Relaxed structures from a DFT study of MoCl4 adsorbed on Mo(110) precovered with 10.7 H per nm²

They can include metastable forms and reference structures, such as a clean host or a free molecule. Learned potentials proposed many of the starting structures, and made any amorphous part.

A slab (Cl4H12Mo65), relaxed in rev-vdW-DF2 with the first 32 atoms held:
81
Lattice="10.9074 0 0 -3.6358 10.2836 0 0 0 22.5" pbc="T T F"
Mo 0 0 6
Mo 2.727 0 6
Mo 5.454 0 6
Mo 8.181 0 6
Mo -0.909 2.571 6
Mo 1.818 2.571 6
Mo 4.545 2.571 6
Mo 7.272 2.571 6
Mo -1.818 5.142 6
Mo 0.909 5.142 6
Mo 3.636 5.142 6
Mo 6.363 5.142 6
Mo -2.727 7.713 6
Mo 0 7.713 6
Mo 2.727 7.713 6
Mo 5.454 7.713 6
Mo 0.909 1.285 8.226
Mo 3.636 1.285 8.226
Mo 6.363 1.285 8.226
Mo 9.089 1.285 8.226
Mo 0 3.856 8.226
Mo 2.727 3.856 8.226
Mo 5.454 3.856 8.226
Mo 8.181 3.856 8.226
Mo -0.909 6.427 8.226
Mo 1.818 6.427 8.226
Mo 4.545 6.427 8.226
Mo 7.272 6.427 8.226
Mo -1.818 8.998 8.226
Mo 0.909 8.998 8.226
Mo 3.636 8.998 8.226
Mo 6.363 8.998 8.226
Mo 1.828 2.583 10.44
Mo 0.9 5.146 10.444
Mo 3.644 5.136 10.442
Mo 0.002 7.712 10.445
Mo 2.72 7.719 10.444
Mo 5.446 7.699 10.44
Mo 2.746 0.022 10.453
Mo 5.458 0 10.468
Mo -0.879 2.544 10.492
Mo 4.565 2.573 10.463
Mo 7.301 2.55 10.474
Mo -1.817 5.138 10.467
Mo 6.367 5.123 10.463
Mo 8.167 7.688 10.454
Mo -3.623 10.275 10.486
Mo 4.58 10.264 10.492
Mo 0.067 3.859 12.634
Mo 2.784 3.87 12.605
Mo 1.829 6.42 12.624
Mo 4.551 6.37 12.605
Mo 3.656 8.934 12.634
Mo -1.78 8.972 12.551
Mo 0.991 1.269 12.709
Mo 3.676 1.264 12.655
Mo 6.438 1.27 12.655
Mo 5.499 3.825 12.67
Mo 8.221 3.791 12.655
Mo -0.873 6.424 12.661
Mo 7.305 6.396 12.655
Mo 6.406 8.927 12.709
Mo 0.925 8.966 12.661
Mo 9.165 1.232 12.8
H 7.632 0.288 13.734
H 5.01 0.359 13.693
H 4.078 2.996 13.704
H 9.544 2.993 13.734
H 5.806 5.44 13.704
H 8.604 5.441 13.693
H 3.112 5.512 13.71
H 6.758 2.934 13.795
H 1.344 3.201 13.767
H 0.4 5.521 13.751
H 4.703 7.95 13.766
H 2.2 8.066 13.751
Mo -2.925 9.778 14.714
Cl -0.844 8.308 14.773
Cl 2.354 1.268 15.01
Cl 6.86 7.637 15.012
Cl 9.721 0.839 15.392

A slab (Cl4H12Mo65), relaxed in rev-vdW-DF2 with the first 32 atoms held:
81
Lattice="10.9074 0 0 -3.6358 10.2836 0 0 0 22.5" pbc="T T F"
Mo 0 0 6
Mo 2.727 0 6
Mo 5.454 0 6
Mo 8.181 0 6
Mo -0.909 2.571 6
Mo 1.818 2.571 6
Mo 4.545 2.571 6
Mo 7.272 2.571 6
Mo -1.818 5.142 6
Mo 0.909 5.142 6
Mo 3.636 5.142 6
Mo 6.363 5.142 6
Mo -2.727 7.713 6
Mo 0 7.713 6
Mo 2.727 7.713 6
Mo 5.454 7.713 6
Mo 0.909 1.285 8.226
Mo 3.636 1.285 8.226
Mo 6.363 1.285 8.226
Mo 9.089 1.285 8.226
Mo 0 3.856 8.226
Mo 2.727 3.856 8.226
Mo 5.454 3.856 8.226
Mo 8.181 3.856 8.226
Mo -0.909 6.427 8.226
Mo 1.818 6.427 8.226
Mo 4.545 6.427 8.226
Mo 7.272 6.427 8.226
Mo -1.818 8.998 8.226
Mo 0.909 8.998 8.226
Mo 3.636 8.998 8.226
Mo 6.363 8.998 8.226
Mo 2.749 0.017 10.445
Mo 0.903 5.141 10.449
Mo 3.643 5.13 10.443
Mo 0.012 7.705 10.448
Mo 2.728 7.715 10.45
Mo 5.444 7.693 10.434
Mo 0.018 0.001 10.469
Mo -0.892 2.551 10.474
Mo 1.818 2.565 10.461
Mo 4.56 2.574 10.466
Mo 7.295 2.554 10.474
Mo 6.374 5.135 10.478
Mo 9.086 5.136 10.47
Mo 8.177 7.69 10.465
Mo 1.819 10.281 10.469
Mo 4.558 10.276 10.471
Mo 0.066 3.857 12.64
Mo 2.792 3.869 12.625
Mo 1.875 6.415 12.629
Mo 4.579 6.397 12.629
Mo 3.667 8.942 12.634
Mo -1.77 8.98 12.557
Mo 6.419 8.986 12.619
Mo 3.656 1.242 12.656
Mo 0.963 1.304 12.68
Mo 6.424 1.272 12.656
Mo 5.498 3.824 12.672
Mo 8.224 3.796 12.663
Mo -0.836 6.418 12.67
Mo 7.295 6.399 12.713
Mo 0.943 8.959 12.661
Mo 9.13 1.251 12.792
H 7.592 0.294 13.741
H 4.992 0.354 13.703
H 4.057 2.941 13.717
H 5.797 5.444 13.729
H 8.647 5.429 13.679
H 0.422 5.494 13.742
H 3.136 5.516 13.735
H 4.939 8.044 13.7
H 6.755 2.929 13.794
H 9.524 2.971 13.757
H 1.364 3.197 13.776
H 2.222 8.055 13.754
Cl -0.766 8.1 14.698
Mo -3.053 9.291 14.704
Cl 2.027 1.001 14.943
Cl 9.701 0.559 15.287
Cl 7.053 7.18 15.427

A slab (Cl4H12Mo65), relaxed in rev-vdW-DF2 with the first 32 atoms held:
81
Lattice="10.9074 0 0 -3.6358 10.2836 0 0 0 22.5" pbc="T T F"
Mo 0 0 6
Mo 2.727 0 6
Mo 5.454 0 6
Mo 8.181 0 6
Mo -0.909 2.571 6
Mo 1.818 2.571 6
Mo 4.545 2.571 6
Mo 7.272 2.571 6
Mo -1.818 5.142 6
Mo 0.909 5.142 6
Mo 3.636 5.142 6
Mo 6.363 5.142 6
Mo -2.727 7.713 6
Mo 0 7.713 6
Mo 2.727 7.713 6
Mo 5.454 7.713 6
Mo 0.909 1.285 8.226
Mo 3.636 1.285 8.226
Mo 6.363 1.285 8.226
Mo 9.089 1.285 8.226
Mo 0 3.856 8.226
Mo 2.727 3.856 8.226
Mo 5.454 3.856 8.226
Mo 8.181 3.856 8.226
Mo -0.909 6.427 8.226
Mo 1.818 6.427 8.226
Mo 4.545 6.427 8.226
Mo 7.272 6.427 8.226
Mo -1.818 8.998 8.226
Mo 0.909 8.998 8.226
Mo 3.636 8.998 8.226
Mo 6.363 8.998 8.226
Mo 1.809 2.577 10.445
Mo 0.92 5.172 10.422
Mo 0.004 7.71 10.448
Mo 1.82 10.28 10.447
Mo 2.719 0.003 10.461
Mo 10.89 0.001 10.485
Mo 10 2.548 10.47
Mo 4.547 2.563 10.451
Mo 7.308 2.555 10.496
Mo -1.795 5.122 10.492
Mo 3.637 5.135 10.457
Mo 6.375 5.124 10.453
Mo -2.705 7.709 10.471
Mo 2.731 7.708 10.465
Mo 5.451 7.707 10.464
Mo 4.541 10.266 10.462
Mo 6.386 1.223 12.639
Mo 3.653 1.284 12.612
Mo 5.51 3.838 12.636
Mo 0.054 3.864 12.623
Mo 2.784 3.861 12.58
Mo 1.861 6.417 12.602
Mo 7.296 6.368 12.619
Mo -1.795 8.976 12.628
Mo 0.908 9.001 12.635
Mo 1.004 1.334 12.679
Mo -0.866 6.415 12.705
Mo 4.603 6.425 12.678
Mo 6.393 8.947 12.668
Mo 3.674 8.966 12.653
Mo 9.125 1.267 12.802
Mo 8.194 3.795 12.757
H -3.09 9.995 13.599
H 4.898 0.372 13.735
H 6.655 2.809 13.725
H 4.076 2.973 13.674
H 3.149 5.505 13.693
H 8.586 5.57 13.699
H 7.649 7.933 13.692
H 2.201 8.068 13.703
H 7.419 0.24 13.803
H 5.865 5.507 13.769
H -0.515 8.138 13.772
H 4.88 8.06 13.803
Mo -0.596 2.735 14.747
Cl 0.193 5.24 14.787
Cl 1.601 1.8 15.14
Cl 9.478 0.516 15.229
Cl 8.29 3.713 15.484

A slab (Cl4H12Mo65), relaxed in rev-vdW-DF2 with the first 32 atoms held:
81
Lattice="10.9074 0 0 -3.6358 10.2836 0 0 0 22.5" pbc="T T F"
Mo 0 0 6
Mo 2.727 0 6
Mo 5.454 0 6
Mo 8.181 0 6
Mo -0.909 2.571 6
Mo 1.818 2.571 6
Mo 4.545 2.571 6
Mo 7.272 2.571 6
Mo -1.818 5.142 6
Mo 0.909 5.142 6
Mo 3.636 5.142 6
Mo 6.363 5.142 6
Mo -2.727 7.713 6
Mo 0 7.713 6
Mo 2.727 7.713 6
Mo 5.454 7.713 6
Mo 0.909 1.285 8.226
Mo 3.636 1.285 8.226
Mo 6.363 1.285 8.226
Mo 9.089 1.285 8.226
Mo 0 3.856 8.226
Mo 2.727 3.856 8.226
Mo 5.454 3.856 8.226
Mo 8.181 3.856 8.226
Mo -0.909 6.427 8.226
Mo 1.818 6.427 8.226
Mo 4.545 6.427 8.226
Mo 7.272 6.427 8.226
Mo -1.818 8.998 8.226
Mo 0.909 8.998 8.226
Mo 3.636 8.998 8.226
Mo 6.363 8.998 8.226
Mo 1.826 2.586 10.439
Mo 4.552 2.565 10.444
Mo 7.27 2.572 10.444
Mo 3.628 5.147 10.443
Mo 6.371 5.138 10.445
Mo 5.444 7.702 10.441
Mo 2.692 0.02 10.493
Mo 5.45 0 10.467
Mo 10.896 0.009 10.484
Mo -0.896 2.596 10.454
Mo -1.819 5.146 10.468
Mo 0.904 5.161 10.463
Mo -0.029 7.733 10.475
Mo 2.707 7.71 10.462
Mo 8.15 7.741 10.493
Mo 4.526 10.261 10.454
Mo 9.049 1.311 12.548
Mo 3.615 1.348 12.634
Mo 2.72 3.914 12.605
Mo 5.443 3.862 12.625
Mo 4.488 6.413 12.606
Mo 7.204 6.424 12.635
Mo 6.347 1.316 12.659
Mo 0.862 1.356 12.706
Mo -0.032 3.888 12.656
Mo 8.146 3.858 12.66
Mo -0.95 6.492 12.654
Mo 1.773 6.46 12.67
Mo 0.834 9.014 12.655
Mo 3.596 9.021 12.655
Mo 6.281 9.013 12.712
Mo -1.896 9.052 12.8
H -1.332 4.843 13.693
H 1.466 4.845 13.703
H 4.158 4.769 13.709
H -2.273 7.291 13.734
H 3.194 7.291 13.704
H 2.262 9.924 13.694
H -0.36 9.997 13.734
H 5.073 2.216 13.751
H 2.563 2.33 13.763
H 6.874 4.76 13.751
H 5.924 7.064 13.774
H 0.514 7.35 13.794
Mo 10.219 0.513 14.714
Cl 8.131 1.975 14.775
Cl 0.413 2.662 15.018
Cl 4.938 9.02 15
Cl -2.439 9.442 15.399

A slab (Cl4H12Mo65), relaxed in rev-vdW-DF2 with the first 32 atoms held:
81
Lattice="10.9074 0 0 -3.6358 10.2836 0 0 0 22.5" pbc="T T F"
Mo 0 0 6
Mo 2.727 0 6
Mo 5.454 0 6
Mo 8.181 0 6
Mo -0.909 2.571 6
Mo 1.818 2.571 6
Mo 4.545 2.571 6
Mo 7.272 2.571 6
Mo -1.818 5.142 6
Mo 0.909 5.142 6
Mo 3.636 5.142 6
Mo 6.363 5.142 6
Mo -2.727 7.713 6
Mo 0 7.713 6
Mo 2.727 7.713 6
Mo 5.454 7.713 6
Mo 0.909 1.285 8.226
Mo 3.636 1.285 8.226
Mo 6.363 1.285 8.226
Mo 9.089 1.285 8.226
Mo 0 3.856 8.226
Mo 2.727 3.856 8.226
Mo 5.454 3.856 8.226
Mo 8.181 3.856 8.226
Mo -0.909 6.427 8.226
Mo 1.818 6.427 8.226
Mo 4.545 6.427 8.226
Mo 7.272 6.427 8.226
Mo -1.818 8.998 8.226
Mo 0.909 8.998 8.226
Mo 3.636 8.998 8.226
Mo 6.363 8.998 8.226
Mo -0.904 2.555 10.445
Mo 3.639 5.135 10.447
Mo 0.919 5.167 10.424
Mo 2.717 0.001 10.451
Mo 5.45 0.008 10.47
Mo 1.817 2.565 10.455
Mo 4.555 2.567 10.452
Mo 7.312 2.564 10.484
Mo -1.797 5.124 10.492
Mo 6.379 5.13 10.462
Mo -2.719 7.708 10.48
Mo 0.006 7.721 10.46
Mo 2.725 7.698 10.456
Mo 5.45 7.708 10.463
Mo 4.543 10.26 10.454
Mo 7.26 10.274 10.486
Mo 0.982 1.308 12.632
Mo 0.081 3.837 12.634
Mo 2.804 3.882 12.584
Mo 5.522 3.857 12.616
Mo 1.859 6.41 12.602
Mo 7.305 6.441 12.645
Mo -1.813 8.983 12.648
Mo 0.892 8.954 12.614
Mo 3.642 8.98 12.641
Mo 6.363 1.177 12.672
Mo 3.703 1.332 12.685
Mo 9.134 1.28 12.708
Mo 8.197 3.79 12.745
Mo -0.882 6.353 12.709
Mo 4.6 6.428 12.657
Mo 6.411 9.034 12.734
H -0.439 9.998 13.618
H 6.724 2.821 13.657
H 4.054 3.069 13.734
H 3.135 5.523 13.712
H 5.883 5.523 13.743
H 8.552 5.576 13.735
H -0.572 7.969 13.714
H 4.902 8.046 13.744
H 2.204 8.052 13.695
H 7.666 8.08 13.787
H 7.063 0.059 13.959
H 5.018 1.027 13.98
Mo -0.58 2.6 14.704
Cl 0.151 5.135 14.811
Cl 9.564 0.232 14.959
Cl 1.566 1.561 15.104
Cl 8.308 3.554 15.484
